Relaxed structures from a DFT study of OH adsorbed on Rh(111) precovered with 1.9 acac per nm²

They can include metastable forms and reference structures, such as a clean host or a free molecule. Learned potentials proposed many of the starting structures, and made any amorphous part.

A slab (C15H22O7Rh100), relaxed in rev-vdW-DF2 with the first 50 atoms held:
144
Lattice="13.4753 0 0 -6.7377 11.67 0 0 0 25" pbc="T T F"
Rh 0 1.556 6
Rh 2.695 1.556 6
Rh 5.39 1.556 6
Rh 8.085 1.556 6
Rh 10.78 1.556 6
Rh -1.347 3.89 6
Rh 1.348 3.89 6
Rh 4.043 3.89 6
Rh 6.738 3.89 6
Rh 9.433 3.89 6
Rh -2.695 6.224 6
Rh 0 6.224 6
Rh 2.695 6.224 6
Rh 5.39 6.224 6
Rh 8.085 6.224 6
Rh -4.043 8.558 6
Rh -1.347 8.558 6
Rh 1.348 8.558 6
Rh 4.043 8.558 6
Rh 6.738 8.558 6
Rh -5.39 10.892 6
Rh -2.695 10.892 6
Rh 0 10.892 6
Rh 2.695 10.892 6
Rh 5.39 10.892 6
Rh 1.348 0.778 8.2
Rh 4.043 0.778 8.2
Rh 6.738 0.778 8.2
Rh 9.433 0.778 8.2
Rh 12.128 0.778 8.2
Rh 0 3.112 8.2
Rh 2.695 3.112 8.2
Rh 5.39 3.112 8.2
Rh 8.085 3.112 8.2
Rh 10.78 3.112 8.2
Rh -1.347 5.446 8.2
Rh 1.348 5.446 8.2
Rh 4.043 5.446 8.2
Rh 6.738 5.446 8.2
Rh 9.433 5.446 8.2
Rh -2.695 7.78 8.2
Rh 0 7.78 8.2
Rh 2.695 7.78 8.2
Rh 5.39 7.78 8.2
Rh 8.085 7.78 8.2
Rh -4.043 10.114 8.2
Rh -1.347 10.114 8.2
Rh 1.348 10.114 8.2
Rh 4.043 10.114 8.2
Rh 6.738 10.114 8.2
Rh 4.039 2.337 10.346
Rh -2.689 4.663 10.348
Rh 5.394 4.669 10.347
Rh -1.342 7 10.348
Rh 6.739 6.998 10.338
Rh 0.004 9.337 10.348
Rh 8.084 0.011 10.356
Rh 1.338 2.341 10.386
Rh 6.762 2.324 10.384
Rh 9.434 2.334 10.36
Rh 12.125 2.319 10.356
Rh -0.008 4.638 10.409
Rh 2.684 4.676 10.371
Rh 8.103 4.689 10.424
Rh -4.034 7.011 10.353
Rh 1.347 6.995 10.353
Rh 4.014 7.012 10.427
Rh -5.376 9.336 10.351
Rh -2.67 9.344 10.408
Rh 2.685 9.334 10.414
Rh 5.4 9.321 10.374
Rh 6.74 11.649 10.419
Rh -4.05 11.663 10.365
Rh -1.365 11.667 10.375
Rh 4.04 11.651 10.374
Rh -0.008 1.543 12.52
Rh 2.702 1.579 12.507
Rh 5.382 1.582 12.517
Rh 4.063 3.878 12.501
Rh 6.727 3.894 12.522
Rh -0.015 6.216 12.54
Rh 5.37 6.188 12.509
Rh -2.691 6.251 12.491
Rh 6.722 8.504 12.499
Rh 1.326 8.612 12.541
Rh -0.028 10.933 12.491
Rh 2.652 10.935 12.533
Rh 10.791 1.557 12.556
Rh -1.385 3.888 12.593
Rh 1.326 3.881 12.605
Rh 9.43 3.974 12.558
Rh 8.059 6.248 12.608
Rh -4.015 8.547 12.553
Rh -1.318 8.556 12.592
Rh 4.062 8.574 12.595
Rh -2.693 10.907 12.598
Rh 5.397 10.872 12.576
Rh 8.084 1.579 12.725
Rh 2.69 6.231 12.697
Rh -5.381 10.894 12.69
O 4.755 9.733 14.239
O 10.621 3.602 14.276
O 7.587 7.69 14.252
O 0.142 8.222 14.278
C 10.425 2.244 14.507
C 0.372 6.871 14.499
C -4.818 8.545 14.497
O 1.638 4.176 14.614
C 1.831 6.585 14.649
C -5.278 9.961 14.637
H 3.985 10.204 14.641
O -3.076 10.951 14.614
O 2.445 11.197 14.574
C 8.97 1.932 14.671
C 8.439 0.607 14.801
C 2.364 5.263 14.815
C -4.376 11.063 14.82
H 8.384 2.739 15.131
H 2.412 7.403 15.097
H 7.191 10.068 15.066
H -0.13 11.178 15.147
H 2.334 1.533 15.173
H 4.211 4.211 15.187
H -1.615 6.39 15.204
H -1.054 1.99 15.271
H -3.656 6.947 15.338
C 11.394 1.694 15.532
C -0.569 6.242 15.502
C -3.87 8.005 15.543
C 7.167 0.358 15.573
C 1.932 0.603 15.611
H 11.334 0.6 15.594
H 6.515 1.242 15.595
C 3.637 5.058 15.599
H -0.374 5.165 15.588
H 4.27 5.956 15.604
H -2.936 8.581 15.563
H 0.84 0.682 15.678
H 11.152 2.122 16.523
H -0.415 6.722 16.488
H -4.355 8.072 16.535
H 7.438 0.083 16.608
H 2.35 0.511 16.629
H 3.365 4.802 16.638

A slab (C15H22O7Rh100), relaxed in rev-vdW-DF2 with the first 50 atoms held:
144
Lattice="13.4753 0 0 -6.7377 11.67 0 0 0 25" pbc="T T F"
Rh 0 1.556 6
Rh 2.695 1.556 6
Rh 5.39 1.556 6
Rh 8.085 1.556 6
Rh 10.78 1.556 6
Rh -1.347 3.89 6
Rh 1.348 3.89 6
Rh 4.043 3.89 6
Rh 6.738 3.89 6
Rh 9.433 3.89 6
Rh -2.695 6.224 6
Rh 0 6.224 6
Rh 2.695 6.224 6
Rh 5.39 6.224 6
Rh 8.085 6.224 6
Rh -4.043 8.558 6
Rh -1.347 8.558 6
Rh 1.348 8.558 6
Rh 4.043 8.558 6
Rh 6.738 8.558 6
Rh -5.39 10.892 6
Rh -2.695 10.892 6
Rh 0 10.892 6
Rh 2.695 10.892 6
Rh 5.39 10.892 6
Rh 1.348 0.778 8.2
Rh 4.043 0.778 8.2
Rh 6.738 0.778 8.2
Rh 9.433 0.778 8.2
Rh 12.128 0.778 8.2
Rh 0 3.112 8.2
Rh 2.695 3.112 8.2
Rh 5.39 3.112 8.2
Rh 8.085 3.112 8.2
Rh 10.78 3.112 8.2
Rh -1.347 5.446 8.2
Rh 1.348 5.446 8.2
Rh 4.043 5.446 8.2
Rh 6.738 5.446 8.2
Rh 9.433 5.446 8.2
Rh -2.695 7.78 8.2
Rh 0 7.78 8.2
Rh 2.695 7.78 8.2
Rh 5.39 7.78 8.2
Rh 8.085 7.78 8.2
Rh -4.043 10.114 8.2
Rh -1.347 10.114 8.2
Rh 1.348 10.114 8.2
Rh 4.043 10.114 8.2
Rh 6.738 10.114 8.2
Rh 9.437 2.324 10.347
Rh 12.127 2.329 10.342
Rh -1.351 7.002 10.347
Rh 1.351 7.001 10.348
Rh 4.048 6.996 10.348
Rh -0.004 0.012 10.381
Rh 2.68 0.014 10.418
Rh 1.356 2.347 10.355
Rh 4.034 2.334 10.366
Rh 6.733 2.332 10.35
Rh 5.399 4.643 10.421
Rh 10.79 4.64 10.432
Rh 0.005 4.668 10.357
Rh 2.72 4.684 10.415
Rh 8.093 4.676 10.368
Rh -4.039 7.007 10.366
Rh 6.751 6.991 10.36
Rh -5.391 9.34 10.354
Rh -2.722 9.329 10.386
Rh 2.69 9.336 10.356
Rh 5.374 9.324 10.385
Rh -0.008 9.351 10.364
Rh 4.045 11.636 10.434
Rh -1.348 11.656 10.381
Rh 1.354 11.66 10.362
Rh 5.398 1.546 12.5
Rh 8.081 1.534 12.47
Rh -0.06 1.563 12.517
Rh 10.748 1.553 12.517
Rh -2.655 6.221 12.512
Rh -0.015 6.235 12.503
Rh 5.403 6.225 12.508
Rh 8.086 6.267 12.539
Rh -1.356 8.548 12.52
Rh 4.068 8.519 12.534
Rh 6.736 8.543 12.548
Rh 1.301 8.552 12.545
Rh -5.394 10.947 12.546
Rh -2.705 10.889 12.52
Rh -1.357 3.867 12.615
Rh 1.345 3.934 12.564
Rh 4.061 3.899 12.605
Rh 6.764 3.9 12.602
Rh 9.419 3.886 12.585
Rh 2.692 6.263 12.591
Rh -0.021 10.882 12.599
Rh 5.407 10.882 12.599
Rh 2.7 1.579 12.687
Rh -4.037 8.556 12.718
Rh 2.69 10.883 12.686
O 8.108 3.755 14.226
O -0.326 2.725 14.262
O 3.119 7.719 14.282
O 6.909 10.561 14.289
C 0.951 3.22 14.502
C 2.062 8.592 14.499
C 7.118 9.206 14.511
C 1.946 2.11 14.638
O 3.901 3.522 14.611
O 8.298 6.506 14.594
C 2.539 10.003 14.644
O 0.363 11.05 14.616
H 8.165 4.64 14.665
C -4.9 8.895 14.663
C 3.354 2.336 14.807
C 9.072 7.559 14.818
C 1.66 11.121 14.835
H 1.538 1.188 15.077
H 5.21 1.268 15.149
H -4.309 9.693 15.133
H 3.53 10.106 15.105
H 8.43 1.581 15.242
H -2.598 6.434 15.186
H 0.68 7.103 15.235
H 0.167 5.033 15.344
H 5.141 8.797 15.305
C 1.058 8.094 15.516
C 6.193 8.606 15.547
H 3.741 0.351 15.607
C 8.867 0.645 15.627
H 9.962 0.729 15.633
C 4.197 1.35 15.578
C 0.968 4.309 15.55
H 1.939 4.822 15.572
C -3.147 7.293 15.608
H 6.341 7.52 15.612
H -2.483 8.168 15.634
H 0.217 8.796 15.593
H 0.778 3.856 16.542
H 1.554 8.013 16.502
H 6.42 9.058 16.531
H 4.308 1.726 16.611
H -3.436 7.027 16.64
H 8.514 0.522 16.668

A slab (C15H22O7Rh100), relaxed in rev-vdW-DF2 with the first 50 atoms held:
144
Lattice="13.4753 0 0 -6.7377 11.67 0 0 0 25" pbc="T T F"
Rh 0 1.556 6
Rh 2.695 1.556 6
Rh 5.39 1.556 6
Rh 8.085 1.556 6
Rh 10.78 1.556 6
Rh -1.347 3.89 6
Rh 1.348 3.89 6
Rh 4.043 3.89 6
Rh 6.738 3.89 6
Rh 9.433 3.89 6
Rh -2.695 6.224 6
Rh 0 6.224 6
Rh 2.695 6.224 6
Rh 5.39 6.224 6
Rh 8.085 6.224 6
Rh -4.043 8.558 6
Rh -1.347 8.558 6
Rh 1.348 8.558 6
Rh 4.043 8.558 6
Rh 6.738 8.558 6
Rh -5.39 10.892 6
Rh -2.695 10.892 6
Rh 0 10.892 6
Rh 2.695 10.892 6
Rh 5.39 10.892 6
Rh 1.348 0.778 8.2
Rh 4.043 0.778 8.2
Rh 6.738 0.778 8.2
Rh 9.433 0.778 8.2
Rh 12.128 0.778 8.2
Rh 0 3.112 8.2
Rh 2.695 3.112 8.2
Rh 5.39 3.112 8.2
Rh 8.085 3.112 8.2
Rh 10.78 3.112 8.2
Rh -1.347 5.446 8.2
Rh 1.348 5.446 8.2
Rh 4.043 5.446 8.2
Rh 6.738 5.446 8.2
Rh 9.433 5.446 8.2
Rh -2.695 7.78 8.2
Rh 0 7.78 8.2
Rh 2.695 7.78 8.2
Rh 5.39 7.78 8.2
Rh 8.085 7.78 8.2
Rh -4.043 10.114 8.2
Rh -1.347 10.114 8.2
Rh 1.348 10.114 8.2
Rh 4.043 10.114 8.2
Rh 6.738 10.114 8.2
Rh 1.34 2.33 10.348
Rh 4.038 7.014 10.343
Rh 9.437 6.992 10.347
Rh -2.689 9.327 10.345
Rh 4.053 2.335 10.382
Rh 6.721 2.335 10.368
Rh 9.427 2.327 10.353
Rh 12.097 2.327 10.426
Rh 10.79 4.648 10.369
Rh -0.006 4.667 10.374
Rh 2.713 4.659 10.379
Rh 5.389 4.702 10.381
Rh 8.064 4.653 10.383
Rh -1.343 6.995 10.354
Rh 1.325 6.996 10.386
Rh 6.745 7.015 10.351
Rh -5.362 9.335 10.409
Rh -0.016 9.349 10.418
Rh 2.697 9.348 10.415
Rh 5.402 9.336 10.357
Rh -4.052 11.661 10.378
Rh -1.34 11.666 10.358
Rh 1.347 11.665 10.361
Rh 4.063 11.661 10.377
Rh 6.74 11.662 10.364
Rh 5.387 1.522 12.528
Rh 0.016 1.571 12.508
Rh 2.681 1.565 12.518
Rh 8.081 1.591 12.544
Rh 1.383 3.873 12.503
Rh 9.408 3.902 12.515
Rh -2.711 6.19 12.541
Rh 2.663 6.208 12.509
Rh 8.085 6.218 12.5
Rh 3.98 8.524 12.549
Rh 1.331 8.557 12.523
Rh -2.704 10.904 12.491
Rh 2.742 10.866 12.546
Rh 10.753 1.528 12.598
Rh -1.368 3.871 12.606
Rh 4.051 3.917 12.604
Rh 6.72 3.937 12.588
Rh 5.369 6.3 12.568
Rh -4.011 8.534 12.593
Rh 6.777 8.546 12.557
Rh -1.353 8.605 12.55
Rh -5.365 10.898 12.592
Rh -0.009 6.216 12.701
Rh 0.009 10.91 12.732
Rh 5.432 10.878 12.655
O 5.391 3.964 14.221
O 9.744 0.433 14.272
O 4.895 7.753 14.274
O -2.57 8.184 14.274
C 8.474 0.959 14.498
C -2.33 6.835 14.498
C 5.975 8.59 14.509
O 5.507 1.262 14.58
H 5.413 3.069 14.64
O -1.04 4.154 14.616
C -0.867 6.562 14.648
C 5.554 10.02 14.636
O -5.702 10.949 14.621
C 0.733 11.534 14.68
C 6.066 0.089 14.842
C -0.324 5.245 14.82
C 6.487 11.091 14.844
H -0.296 7.382 15.105
H 4.553 10.167 15.066
H -0.19 1.556 15.187
H 9.248 2.835 15.234
H 1.535 4.21 15.201
H 9.167 6.353 15.225
H 1.134 10.628 15.156
H -2.533 10.737 15.239
H 7.107 6.969 15.347
C 8.493 2.083 15.513
C -3.259 6.208 15.513
C 6.921 8.034 15.549
C 12.819 0.651 15.613
H 11.73 0.782 15.638
H 7.514 2.572 15.588
C 0.947 5.049 15.61
H 10.421 5.133 15.602
H 1.573 5.952 15.62
H 7.869 8.587 15.557
H -1.078 9.82 15.736
C -1.517 10.822 15.66
H 8.762 1.671 16.504
H -3.097 6.689 16.497
H 6.449 8.116 16.546
H -0.276 0.543 16.644
H 0.672 4.788 16.648
H -1.619 11.255 16.672

A slab (C15H21O6Rh100), relaxed in rev-vdW-DF2 with the first 50 atoms held:
142
Lattice="13.4753 0 0 -6.7377 11.67 0 0 0 25" pbc="T T F"
Rh 0 1.556 6
Rh 2.695 1.556 6
Rh 5.39 1.556 6
Rh 8.085 1.556 6
Rh 10.78 1.556 6
Rh -1.347 3.89 6
Rh 1.348 3.89 6
Rh 4.043 3.89 6
Rh 6.738 3.89 6
Rh 9.433 3.89 6
Rh -2.695 6.224 6
Rh 0 6.224 6
Rh 2.695 6.224 6
Rh 5.39 6.224 6
Rh 8.085 6.224 6
Rh -4.043 8.558 6
Rh -1.347 8.558 6
Rh 1.348 8.558 6
Rh 4.043 8.558 6
Rh 6.738 8.558 6
Rh -5.39 10.892 6
Rh -2.695 10.892 6
Rh 0 10.892 6
Rh 2.695 10.892 6
Rh 5.39 10.892 6
Rh 1.348 0.778 8.2
Rh 4.043 0.778 8.2
Rh 6.738 0.778 8.2
Rh 9.433 0.778 8.2
Rh 12.128 0.778 8.2
Rh 0 3.112 8.2
Rh 2.695 3.112 8.2
Rh 5.39 3.112 8.2
Rh 8.085 3.112 8.2
Rh 10.78 3.112 8.2
Rh -1.347 5.446 8.2
Rh 1.348 5.446 8.2
Rh 4.043 5.446 8.2
Rh 6.738 5.446 8.2
Rh 9.433 5.446 8.2
Rh -2.695 7.78 8.2
Rh 0 7.78 8.2
Rh 2.695 7.78 8.2
Rh 5.39 7.78 8.2
Rh 8.085 7.78 8.2
Rh -4.043 10.114 8.2
Rh -1.347 10.114 8.2
Rh 1.348 10.114 8.2
Rh 4.043 10.114 8.2
Rh 6.738 10.114 8.2
Rh 4.044 2.334 10.349
Rh -2.69 4.663 10.35
Rh 5.399 4.663 10.349
Rh -1.343 7.001 10.349
Rh 6.739 7.002 10.345
Rh 0.004 9.337 10.35
Rh 8.088 0.008 10.367
Rh 1.346 2.346 10.382
Rh 6.764 2.323 10.384
Rh 9.436 2.334 10.36
Rh 12.127 2.32 10.354
Rh -0.009 4.638 10.409
Rh 2.685 4.671 10.368
Rh 8.104 4.691 10.428
Rh -4.035 7.013 10.355
Rh 1.347 6.994 10.353
Rh 4.017 6.989 10.383
Rh -5.379 9.336 10.359
Rh -2.669 9.342 10.411
Rh 2.679 9.339 10.408
Rh 5.4 9.319 10.384
Rh -6.714 11.658 10.381
Rh -4.044 11.662 10.367
Rh -1.359 11.665 10.379
Rh 4.035 11.651 10.368
Rh 0.001 1.543 12.511
Rh 2.703 1.577 12.507
Rh 5.389 1.58 12.52
Rh 4.064 3.878 12.502
Rh 6.729 3.892 12.523
Rh -0.016 6.215 12.537
Rh 5.362 6.198 12.509
Rh -2.694 6.252 12.493
Rh 1.341 8.616 12.546
Rh 4.032 8.551 12.517
Rh -0.014 10.928 12.498
Rh 5.401 10.894 12.514
Rh 10.8 1.542 12.551
Rh -1.386 3.885 12.592
Rh 1.327 3.878 12.602
Rh 9.428 3.977 12.56
Rh 8.05 6.261 12.608
Rh 6.669 8.53 12.551
Rh -4.022 8.552 12.556
Rh -1.318 8.554 12.595
Rh -2.688 10.906 12.594
Rh 2.716 10.9 12.592
Rh 8.096 1.571 12.706
Rh 2.687 6.22 12.7
Rh -5.392 10.892 12.702
O 10.623 3.58 14.276
O 7.586 7.711 14.267
O 0.131 8.217 14.273
C 10.421 2.225 14.501
C 0.364 6.866 14.498
C -4.812 8.557 14.505
O 1.631 4.175 14.613
C 1.823 6.584 14.648
O -3.053 10.956 14.614
O 2.463 11.184 14.604
C 8.965 1.912 14.657
C -5.258 9.978 14.653
C 8.453 0.58 14.82
C 2.358 5.262 14.814
C -4.348 11.074 14.831
H 8.377 2.719 15.117
H 2.4 7.405 15.096
H 7.226 10.091 15.114
H 2.375 1.545 15.175
H 4.202 4.207 15.194
H -1.622 6.377 15.198
H -0.124 11.162 15.16
H -1.059 1.941 15.258
H -3.658 6.949 15.341
H 11.308 0.553 15.548
C 11.386 1.648 15.514
C -0.577 6.236 15.5
C -3.864 8.01 15.547
C 7.179 0.336 15.59
C 1.971 0.619 15.62
H 6.533 1.224 15.618
C 3.627 5.054 15.604
H -0.375 5.161 15.59
H 4.262 5.95 15.611
H -2.925 8.578 15.563
H 0.88 0.706 15.696
H 11.149 2.057 16.515
H -0.43 6.721 16.484
H -4.343 8.079 16.542
H 7.45 0.052 16.623
H 2.397 0.529 16.635
H 3.349 4.799 16.642
